Relaxed structures: ReF6

In ReF6, every Re atom was replaced by Mo or Os. Each began in the structure of ReF6, and the atoms and the lattice relaxed within its symmetry.

ReF6 (R-3), spin-polarized, relaxed in r2SCAN+D3(BJ) (our DFT code):
{"group": "R-3", "cell": {"a": 5.018, "c": 13.486}, "sites": [["F", "18f", 0.0017, 0.6968, 0.0759], ["Re", "3a", 0, 0, 0]]}

ReF6 (R-3), spin-polarized, relaxed in vdW-DF2 (SIESTA):
{"group": "R-3", "cell": {"a": 4.846, "c": 13.41}, "sites": [["F", "18f", 0.0013, 0.3185, 0.081], ["Re", "3a", 0, 0, 0]]}

MoF6 (R-3), relaxed in r2SCAN+D3(BJ) (our DFT code):
{"group": "R-3", "cell": {"a": 4.959, "c": 13.656}, "sites": [["F", "18f", 0.0011, 0.6991, 0.0773], ["Mo", "3a", 0, 0, 0]]}

MoF6 (R-3), relaxed in rVV10 (our DFT code):
{"group": "R-3", "cell": {"a": 4.985, "c": 13.682}, "sites": [["F", "18f", 0.0014, 0.6966, 0.0782], ["Mo", "3a", 0, 0, 0]]}

MoF6 (R-3), relaxed in HSE06+D3(BJ) (our DFT code):
{"group": "R-3", "cell": {"a": 5.08, "c": 13.854}, "sites": [["F", "18f", 0.0027, 0.2933, 0.0756], ["Mo", "3a", 0, 0, 0]]}

MoF6 (R-3), relaxed in vdW-DF2 (SIESTA):
{"group": "R-3", "cell": {"a": 4.876, "c": 13.424}, "sites": [["F", "18f", 0.0032, 0.6866, 0.0809], ["Mo", "3a", 0, 0, 0]]}

OsF6 (R-3), spin-polarized, relaxed in r2SCAN+D3(BJ) (our DFT code):
{"group": "R-3", "cell": {"a": 4.929, "c": 13.546}, "sites": [["F", "18f", 0.0026, 0.3073, 0.0778], ["Os", "3a", 0, 0, 0]]}

OsF6 (R-3), spin-polarized, relaxed in rVV10 (our DFT code):
{"group": "R-3", "cell": {"a": 4.943, "c": 13.552}, "sites": [["F", "18f", 0.0029, 0.3111, 0.0795], ["Os", "3a", 0, 0, 0]]}

OsF6 (R-3), spin-polarized, relaxed in vdW-DF2 (SIESTA):
{"group": "R-3", "cell": {"a": 4.839, "c": 13.38}, "sites": [["F", "18f", 0.0017, 0.3206, 0.0815], ["Os", "3a", 0, 0, 0]]}

MoF6 (R-3), held on the lattice of ReF6, relaxed in r2SCAN+D3(BJ) (our DFT code):
{"group": "R-3", "cell": {"a": 5.017, "c": 13.484}, "sites": [["F", "18f", 0.0026, 0.7029, 0.0781], ["Mo", "3a", 0, 0, 0]]}

MoF6 (R-3), held on the lattice of ReF6, relaxed in rVV10 (our DFT code):
{"group": "R-3", "cell": {"a": 4.97, "c": 13.626}, "sites": [["F", "18f", 0.0016, 0.3058, 0.0785], ["Mo", "3a", 0, 0, 0]]}

MoF6 (R-3), held on the lattice of ReF6, relaxed in HSE06+D3(BJ) (our DFT code):
{"group": "R-3", "cell": {"a": 5.188, "c": 13.796}, "sites": [["F", "18f", 0.0054, 0.2888, 0.0758], ["Mo", "3a", 0, 0, 0]]}

MoF6 (R-3), held on the lattice of ReF6, relaxed in vdW-DF2 (SIESTA):
{"group": "R-3", "cell": {"a": 4.846, "c": 13.415}, "sites": [["F", "18f", 0.0037, 0.3184, 0.081], ["Mo", "3a", 0, 0, 0]]}
